Relaxed structures from a DFT study of these cases:
- Ti vacancy in TiSi2 (Cmcm)
- Ti on Si's site in TiSi2 (Cmcm)
- Ti on Si's site paired with interstitial Si in TiSi2 (Cmcm)
- interstitial Ti in TiSi2 (Cmcm)
- Si vacancy in TiSi2 (Cmcm)
- Si on Ti's site in TiSi2 (Cmcm)

They can include metastable forms and reference structures, such as a clean host or a free molecule. Learned potentials proposed many of the starting structures, and made any amorphous part.

A periodic cell (Si73Ti35), relaxed in r2SCAN:
108
Lattice="10.5808 0 0 0 0 10.6955 0 -13.514 0" pbc="T T T"
Si 1.763 -3.335 0.84
Si 1.763 -12.713 0.889
Si 5.292 -12.725 0.889
Si 8.815 -12.724 0.889
Si 3.532 -10.151 0.892
Si 10.575 -10.151 0.892
Si 7.053 -10.148 0.886
Ti 1.763 -8.184 0.867
Ti 5.3 -8.168 0.893
Ti 8.807 -8.168 0.893
Si 0.07 -5.974 0.936
Si 3.454 -5.97 0.937
Si 7.054 -5.986 0.887
Si 5.298 -3.387 0.883
Si 8.809 -3.387 0.883
Ti 3.531 -1.378 0.884
Ti 7.054 -1.389 0.886
Ti 10.575 -1.377 0.884
Ti 3.529 -12.128 2.673
Ti 7.053 -12.133 2.673
Ti 10.578 -12.128 2.673
Si 1.763 -10.142 2.673
Si 5.294 -10.141 2.673
Si 8.813 -10.141 2.673
Si 0.012 -7.573 2.673
Si 3.514 -7.57 2.673
Si 7.054 -7.56 2.673
Ti 5.304 -5.361 2.673
Ti 8.804 -5.36 2.673
Si 1.754 -4.984 2.669
Si 7.053 -3.363 2.673
Si 3.578 -3.322 2.673
Si 10.525 -3.316 2.673
Si 1.763 -0.774 2.673
Si 5.293 -0.788 2.673
Si 8.814 -0.787 2.673
Si 0.071 -5.973 4.41
Si 3.454 -5.968 4.409
Si 1.763 -12.713 4.457
Si 5.292 -12.725 4.457
Si 8.815 -12.724 4.457
Si 3.532 -10.151 4.454
Si 10.575 -10.151 4.455
Si 7.053 -10.148 4.46
Ti 1.763 -8.183 4.479
Ti 5.3 -8.168 4.453
Ti 8.807 -8.168 4.453
Si 7.054 -5.986 4.46
Si 5.298 -3.387 4.463
Si 8.809 -3.387 4.464
Si 1.763 -3.339 4.505
Ti 3.531 -1.379 4.462
Ti 7.054 -1.389 4.461
Ti 10.576 -1.377 4.463
Ti 3.529 -12.126 6.239
Ti 7.053 -12.126 6.24
Ti 10.578 -12.126 6.239
Si 1.763 -10.135 6.235
Si 5.29 -10.135 6.24
Si 8.817 -10.136 6.24
Si 7.053 -7.555 6.245
Si 3.535 -7.527 6.229
Si 10.573 -7.529 6.23
Ti 5.287 -5.373 6.231
Ti 8.821 -5.373 6.231
Si 3.536 -3.374 6.247
Si 7.053 -3.376 6.241
Si 10.571 -3.374 6.247
Si 1.763 -0.783 6.242
Si 5.293 -0.789 6.24
Si 8.814 -0.788 6.24
Ti 1.763 -5.354 6.265
Si 1.763 -12.715 8.021
Si 5.291 -12.724 8.021
Si 8.815 -12.724 8.021
Si 0.002 -10.143 8.021
Si 3.524 -10.143 8.021
Si 7.053 -10.145 8.021
Ti 5.291 -8.157 8.021
Ti 8.816 -8.157 8.021
Ti 1.764 -8.148 8.021
Si 3.54 -5.976 8.021
Si 7.054 -5.964 8.021
Si 10.568 -5.977 8.021
Si 1.763 -3.364 8.021
Si 5.294 -3.388 8.021
Si 8.813 -3.388 8.021
Ti 3.532 -1.386 8.021
Ti 7.053 -1.394 8.021
Ti 10.575 -1.386 8.021
Ti 3.529 -12.126 9.803
Ti 7.053 -12.126 9.802
Ti 10.578 -12.126 9.803
Si 1.763 -10.135 9.807
Si 5.29 -10.135 9.802
Si 8.817 -10.136 9.802
Si 7.053 -7.555 9.797
Si 3.534 -7.528 9.813
Si 10.573 -7.53 9.812
Ti 1.763 -5.354 9.778
Ti 5.287 -5.373 9.811
Ti 8.821 -5.373 9.811
Si 3.536 -3.374 9.795
Si 7.053 -3.376 9.8
Si 10.571 -3.374 9.795
Si 1.763 -0.782 9.8
Si 5.293 -0.789 9.802
Si 8.814 -0.788 9.802

A periodic cell (Si71Ti37), relaxed in r2SCAN:
108
Lattice="10.5808 0 0 0 0 10.6955 0 -13.514 0" pbc="T T T"
Si 1.764 -3.343 0.844
Ti 3.608 -1.378 0.767
Ti 10.5 -1.378 0.767
Si 5.292 -12.721 0.879
Si 8.816 -12.72 0.879
Si 0.006 -10.156 0.894
Si 3.521 -10.156 0.894
Si 7.054 -10.137 0.894
Ti 1.764 -8.152 0.896
Ti 5.286 -8.152 0.892
Ti 8.822 -8.152 0.892
Si 0.003 -5.969 0.89
Si 3.525 -5.97 0.89
Si 7.054 -5.979 0.895
Si 5.301 -3.388 0.875
Si 8.807 -3.388 0.875
Ti 7.054 -1.392 0.901
Si 1.764 -12.933 0.982
Ti 3.537 -12.142 2.673
Ti 7.054 -12.113 2.673
Ti 10.571 -12.142 2.673
Si 1.764 -10.166 2.673
Si 5.285 -10.139 2.673
Si 8.824 -10.139 2.673
Si 7.054 -7.562 2.672
Si 0.005 -7.546 2.672
Si 3.523 -7.546 2.672
Ti 5.285 -5.357 2.672
Ti 8.823 -5.358 2.672
Ti 1.764 -5.327 2.672
Si 7.054 -3.375 2.673
Si 3.571 -3.33 2.673
Si 10.537 -3.331 2.673
Ti 1.763 -1.38 2.673
Si 5.262 -0.765 2.673
Si 8.846 -0.765 2.673
Si 1.764 -12.933 4.364
Ti 1.764 -8.152 4.449
Ti 7.054 -1.392 4.444
Si 5.292 -12.721 4.466
Si 8.816 -12.72 4.466
Si 0.006 -10.156 4.451
Si 3.521 -10.156 4.451
Si 7.054 -10.137 4.452
Ti 5.286 -8.152 4.453
Ti 8.822 -8.152 4.453
Si 0.003 -5.969 4.455
Si 3.525 -5.97 4.455
Si 7.054 -5.979 4.45
Si 5.301 -3.388 4.47
Si 8.807 -3.388 4.47
Si 1.764 -3.343 4.502
Ti 3.608 -1.378 4.578
Ti 10.5 -1.378 4.579
Ti 0.008 -12.126 6.234
Ti 3.52 -12.126 6.234
Ti 7.054 -12.1 6.242
Si 1.764 -10.139 6.23
Si 5.287 -10.13 6.236
Si 8.822 -10.13 6.236
Si 0.004 -7.553 6.236
Si 3.523 -7.553 6.236
Si 7.054 -7.554 6.236
Ti 1.764 -5.365 6.234
Ti 5.293 -5.379 6.239
Ti 8.815 -5.379 6.239
Si 7.054 -3.383 6.243
Si 3.539 -3.386 6.253
Si 10.569 -3.386 6.253
Si 1.764 -0.765 6.279
Si 5.327 -0.776 6.265
Si 8.781 -0.776 6.265
Si 1.764 -12.683 8.021
Si 5.292 -12.697 8.021
Si 8.817 -12.697 8.021
Si -0.001 -10.148 8.021
Si 3.528 -10.148 8.021
Si 7.054 -10.13 8.021
Ti 1.764 -8.162 8.02
Ti 5.289 -8.15 8.02
Ti 8.819 -8.15 8.02
Si 0.004 -5.978 8.02
Si 3.524 -5.978 8.02
Si 7.054 -5.978 8.02
Si 1.764 -3.382 8.021
Si 5.298 -3.397 8.02
Si 8.81 -3.397 8.02
Ti 3.538 -1.397 8.021
Ti 7.054 -1.401 8.021
Ti 10.57 -1.397 8.021
Ti 0.008 -12.126 9.807
Ti 3.52 -12.126 9.807
Ti 7.054 -12.1 9.8
Si 1.764 -10.139 9.811
Si 5.287 -10.13 9.805
Si 8.822 -10.13 9.805
Si 0.004 -7.553 9.805
Si 3.523 -7.553 9.805
Si 7.054 -7.554 9.804
Ti 1.764 -5.365 9.806
Ti 5.294 -5.379 9.802
Ti 8.815 -5.379 9.802
Si 3.539 -3.386 9.788
Si 7.054 -3.383 9.797
Si 10.569 -3.386 9.788
Si 1.764 -0.765 9.762
Si 5.327 -0.776 9.777
Si 8.781 -0.776 9.777

A periodic cell (Si71Ti37), relaxed in r2SCAN:
108
Lattice="10.5808 0 0 0 0 10.6955 0 -13.514 0" pbc="T T T"
Ti 1.763 -8.136 0.807
Si 5.311 -12.725 0.87
Si 8.796 -12.725 0.87
Si 1.763 -12.597 0.917
Si 3.556 -10.155 0.856
Si 10.551 -10.155 0.856
Si 7.054 -10.132 0.887
Ti 5.31 -8.141 0.882
Ti 8.798 -8.141 0.882
Si 0 -6.023 0.923
Si 3.527 -6.023 0.923
Si 7.054 -5.956 0.888
Si 1.763 -3.382 0.896
Si 5.288 -3.381 0.896
Si 8.819 -3.381 0.896
Ti 0.008 -1.382 0.892
Ti 3.519 -1.382 0.892
Ti 7.054 -1.399 0.892
Ti 3.604 -12.141 2.673
Ti 7.054 -12.111 2.673
Ti 10.503 -12.142 2.673
Ti 1.763 -10.109 2.673
Si 5.288 -10.111 2.673
Si 8.819 -10.111 2.673
Si 0.054 -7.689 2.673
Si 3.472 -7.69 2.673
Si 7.054 -7.527 2.673
Ti 1.763 -5.366 2.673
Ti 5.292 -5.36 2.673
Ti 8.815 -5.36 2.673
Si 0 -3.373 2.673
Si 3.527 -3.373 2.673
Si 7.054 -3.377 2.673
Si 5.289 -0.761 2.673
Si 8.818 -0.761 2.673
Si 1.763 -0.747 2.673
Si 1.763 -12.598 4.429
Si 0 -6.023 4.423
Si 3.527 -6.023 4.423
Si 5.311 -12.725 4.477
Si 8.797 -12.725 4.477
Si 3.556 -10.155 4.49
Si 10.551 -10.155 4.49
Si 7.054 -10.132 4.459
Ti 1.763 -8.136 4.54
Ti 5.31 -8.141 4.465
Ti 8.798 -8.141 4.465
Si 7.054 -5.956 4.459
Si 1.763 -3.383 4.45
Si 5.288 -3.381 4.45
Si 8.819 -3.381 4.45
Ti 0.008 -1.382 4.454
Ti 3.519 -1.382 4.454
Ti 7.054 -1.399 4.455
Ti 7.054 -12.123 6.249
Si 5.296 -10.132 6.242
Si 8.812 -10.132 6.242
Si 7.054 -7.529 6.24
Ti 1.763 -5.383 6.229
Ti 5.288 -5.361 6.234
Ti 8.82 -5.361 6.234
Si 0.004 -3.374 6.23
Si 3.523 -3.374 6.23
Si 7.054 -3.378 6.236
Si 5.29 -0.806 6.238
Si 8.817 -0.806 6.238
Si 1.763 -0.748 6.216
Ti 3.546 -12.133 6.261
Ti 10.562 -12.133 6.261
Si 1.763 -10.154 6.253
Si 3.549 -7.543 6.259
Si 10.559 -7.543 6.259
Si 1.763 -12.729 8.021
Si 5.296 -12.745 8.021
Si 8.811 -12.745 8.021
Si 3.535 -10.148 8.021
Si 7.054 -10.141 8.021
Si 10.572 -10.148 8.021
Ti 1.763 -8.16 8.021
Ti 5.302 -8.147 8.021
Ti 8.805 -8.147 8.021
Si 7.054 -5.954 8.021
Si 3.528 -5.948 8.021
Si 10.58 -5.948 8.021
Si 1.763 -3.389 8.021
Si 5.287 -3.388 8.021
Si 8.82 -3.388 8.021
Ti 0.01 -1.4 8.021
Ti 3.517 -1.4 8.021
Ti 7.054 -1.402 8.021
Ti 3.546 -12.133 9.78
Ti 7.054 -12.123 9.793
Ti 10.562 -12.133 9.781
Si 1.763 -10.154 9.79
Si 5.296 -10.132 9.8
Si 8.812 -10.132 9.8
Si 3.549 -7.543 9.783
Si 7.054 -7.529 9.802
Si 10.559 -7.543 9.783
Ti 1.763 -5.383 9.814
Ti 5.288 -5.361 9.808
Ti 8.82 -5.361 9.808
Si 0.004 -3.374 9.812
Si 3.523 -3.374 9.812
Si 7.054 -3.378 9.806
Si 5.29 -0.806 9.804
Si 8.817 -0.806 9.804
Si 1.763 -0.748 9.826
